Relaxed structures from a DFT study of CNH2 adsorbed on Mo(111)

They can include metastable forms and reference structures, such as a clean host or a free molecule. Learned potentials proposed many of the starting structures, and made any amorphous part.

A slab (CH2Mo84N), relaxed in rev-vdW-DF2 with the first 42 atoms held:
88
Lattice="11.7814 0 0 -5.8907 10.203 0 0 0 25" pbc="T T F"
Mo 9.257 0.486 6
Mo 1.683 1.943 6
Mo 5.891 3.401 6
Mo -1.683 4.859 6
Mo 2.525 6.316 6
Mo 6.732 7.774 6
Mo -0.841 9.231 6
Mo 6.732 0.972 6.909
Mo -0.841 2.429 6.909
Mo 3.366 3.887 6.909
Mo 7.574 5.344 6.909
Mo 0 6.802 6.909
Mo 4.208 8.26 6.909
Mo -3.366 9.717 6.909
Mo 0 0 7.818
Mo 4.208 1.458 7.818
Mo 8.415 2.915 7.818
Mo 0.842 4.373 7.818
Mo 5.049 5.83 7.818
Mo -2.525 7.288 7.818
Mo 1.683 8.745 7.818
Mo 9.257 0.486 8.727
Mo 1.683 1.943 8.727
Mo 5.891 3.401 8.727
Mo -1.683 4.859 8.727
Mo 2.525 6.316 8.727
Mo 6.732 7.774 8.727
Mo -0.841 9.231 8.727
Mo 6.732 0.972 9.636
Mo -0.841 2.429 9.636
Mo 3.366 3.887 9.636
Mo 7.574 5.344 9.636
Mo 0 6.802 9.636
Mo 4.208 8.26 9.636
Mo -3.366 9.717 9.636
Mo 0 0 10.545
Mo 4.208 1.458 10.545
Mo 8.415 2.915 10.545
Mo 0.842 4.373 10.545
Mo 5.049 5.83 10.545
Mo -2.525 7.288 10.545
Mo 1.683 8.745 10.545
Mo 9.251 0.489 11.461
Mo 1.686 1.941 11.467
Mo 5.883 3.397 11.463
Mo -1.673 4.858 11.463
Mo 2.523 6.314 11.466
Mo 6.739 7.778 11.455
Mo -0.847 9.24 11.469
Mo 6.724 0.965 12.404
Mo -0.836 2.424 12.402
Mo 3.361 3.885 12.391
Mo 7.578 5.337 12.39
Mo -0.004 6.794 12.401
Mo 4.198 8.252 12.387
Mo -3.368 9.719 12.408
Mo 4.179 1.475 13.317
Mo 8.416 2.914 13.282
Mo 0.857 4.357 13.293
Mo 5.068 5.853 13.268
Mo -2.518 7.287 13.284
Mo 1.659 8.747 13.289
Mo 5.872 10.194 13.284
Mo 9.219 0.479 14.278
Mo 5.918 3.377 14.274
Mo -1.656 4.856 14.294
Mo 2.477 6.319 14.287
Mo 6.736 7.774 14.265
Mo -0.852 9.245 14.304
Mo 1.64 1.936 14.396
Mo 6.718 0.961 15.045
Mo -0.907 2.409 15.035
Mo 3.491 4.05 15.036
Mo 7.582 5.334 15.002
Mo -0.018 6.789 15.04
Mo 4.186 8.253 14.999
Mo -3.387 9.659 15.03
Mo -2.523 7.272 15.749
Mo 1.664 8.744 15.746
Mo 5.835 10.146 15.732
Mo 4.132 1.477 15.754
Mo 8.416 2.923 15.75
Mo 0.781 4.302 15.84
Mo 5.108 5.881 15.753
C 2.34 2.755 16.228
N 1.652 2.986 17.468
H 1.062 2.219 17.808
H 2.216 3.401 18.216

A slab (CH2Mo84N), relaxed in rev-vdW-DF2 with the first 42 atoms held:
88
Lattice="11.7814 0 0 -5.8907 10.203 0 0 0 25" pbc="T T F"
Mo 9.257 0.486 6
Mo 1.683 1.943 6
Mo 5.891 3.401 6
Mo -1.683 4.859 6
Mo 2.525 6.316 6
Mo 6.732 7.774 6
Mo -0.841 9.231 6
Mo 6.732 0.972 6.909
Mo -0.841 2.429 6.909
Mo 3.366 3.887 6.909
Mo 7.574 5.344 6.909
Mo 0 6.802 6.909
Mo 4.208 8.26 6.909
Mo -3.366 9.717 6.909
Mo 0 0 7.818
Mo 4.208 1.458 7.818
Mo 8.415 2.915 7.818
Mo 0.842 4.373 7.818
Mo 5.049 5.83 7.818
Mo -2.525 7.288 7.818
Mo 1.683 8.745 7.818
Mo 9.257 0.486 8.727
Mo 1.683 1.943 8.727
Mo 5.891 3.401 8.727
Mo -1.683 4.859 8.727
Mo 2.525 6.316 8.727
Mo 6.732 7.774 8.727
Mo -0.841 9.231 8.727
Mo 6.732 0.972 9.636
Mo -0.841 2.429 9.636
Mo 3.366 3.887 9.636
Mo 7.574 5.344 9.636
Mo 0 6.802 9.636
Mo 4.208 8.26 9.636
Mo -3.366 9.717 9.636
Mo 0 0 10.545
Mo 4.208 1.458 10.545
Mo 8.415 2.915 10.545
Mo 0.842 4.373 10.545
Mo 5.049 5.83 10.545
Mo -2.525 7.288 10.545
Mo 1.683 8.745 10.545
Mo 2.523 6.317 11.436
Mo 9.26 0.484 11.472
Mo 1.68 1.941 11.465
Mo 5.895 3.404 11.471
Mo -1.687 4.857 11.469
Mo 6.724 7.774 11.468
Mo -0.836 9.231 11.466
Mo 6.729 0.971 12.404
Mo -0.844 2.423 12.41
Mo 3.37 3.88 12.378
Mo 7.576 5.342 12.411
Mo -0.006 6.795 12.376
Mo 4.21 8.26 12.402
Mo -3.373 9.711 12.401
Mo 4.202 1.454 13.284
Mo 8.421 2.906 13.299
Mo 0.837 4.367 13.286
Mo 5.037 5.84 13.294
Mo -2.537 7.29 13.287
Mo 1.695 8.738 13.291
Mo 5.875 10.201 13.31
Mo 2.496 6.283 14.189
Mo 9.222 0.475 14.304
Mo 1.653 1.951 14.275
Mo 5.912 3.395 14.3
Mo -1.683 4.84 14.285
Mo 6.729 7.755 14.301
Mo -0.849 9.241 14.282
Mo 6.704 0.977 15.035
Mo -0.836 2.441 15.047
Mo 3.372 3.825 14.994
Mo 7.588 5.327 15.039
Mo -0.064 6.796 14.993
Mo -3.375 9.716 15.018
Mo 4.247 8.31 15.116
Mo 4.952 5.853 15.743
Mo 1.7 8.646 15.746
Mo 0.016 0.031 15.776
Mo 4.2 1.455 15.753
Mo 8.42 2.902 15.753
Mo 0.942 4.491 15.802
Mo -2.531 7.303 15.75
C 2.936 6.811 16.232
N 2.217 5.959 17.227
H 2.871 5.437 17.832
H 1.602 6.518 17.841
